Relaxed crystal structures

GdCrO4 (I41/a), relaxed in r2SCAN+U:
{"group": "I4_1/a", "origin": 2, "cell": {"a": 5.046, "c": 11.414}, "sites": [["Cr", "4a", 0, 0.25, 0.125], ["Gd", "4b", 0, 0.25, 0.625], ["O", "16f", 0.1389, -0.0051, 0.2018]]}

GdCr4O12 (R3), relaxed in r2SCAN+U:
{"group": "R3", "cell": {"a": 8.521, "c": 12.934}, "sites": [["Cr", "3a", 0, 0, 0], ["Gd", "3a", 0, 0, 0.3972], ["Cr", "9b", 0.3027, 0.0443, 0.1879], ["O", "9b", 0.2172, 0.0934, 0.0863], ["O", "9b", 0.4551, 0.234, 0.2424], ["O", "9b", 0.1433, 0.9265, 0.271], ["O", "9b", 0.3895, 0.9188, 0.153]]}

Cr5O12 (R32), relaxed in r2SCAN+U:
{"group": "R32", "cell": {"a": 8.319, "c": 12.62}, "sites": [["Cr", "6c", 0, 0, 0.1895], ["Cr", "9d", 0.2699, 0, 0], ["O", "18f", 0.0412, 0.2065, 0.7178], ["O", "18f", 0.1008, 0.2102, 0.0932]]}
